Relaxed structures from a DFT study of the gas-phase abstraction AlH(CH3)2 + O → Al(CH3)2 + OH

They can include metastable forms and fragments. Learned potentials proposed many of the starting structures.

A free molecule (1 H and 1 O atoms, doublet), relaxed in ωB97X-D3(BJ):
2
pbc="F F F"
O -0.393 -0.29 0.034
H 0.393 0.29 -0.034

The products' complex (1 Al, 2 C, 7 H and 1 O atoms, triplet), relaxed in ωB97X-D3(BJ):
11
pbc="F F F"
Al 0.157 1.172 -0.419
C -1.276 -0.534 1.131
H -1.865 0.303 1.516
H -0.394 -0.859 1.687
H -1.719 -1.2 0.388
C 0.579 -0.443 -1.479
H 1.05 -1.21 -0.843
H -0.304 -0.875 -1.974
H 1.301 -0.158 -2.265
H 1.25 2.324 1.356
O 1.22 1.48 0.901

The reactants' complex (1 Al, 2 C, 7 H and 1 O atoms, triplet), relaxed in ωB97X-D3(BJ):
11
pbc="F F F"
Al -0.446 -0.402 -0.805
C 1.706 -0.372 0.29
H 1.392 -0.926 1.179
H 1.81 0.715 0.359
H 2.278 -0.898 -0.479
C -1.426 0.701 0.472
H -1.368 0.29 1.493
H -1.056 1.738 0.498
H -2.493 0.74 0.194
H -0.507 -1.985 -0.938
O 0.11 0.399 -2.263
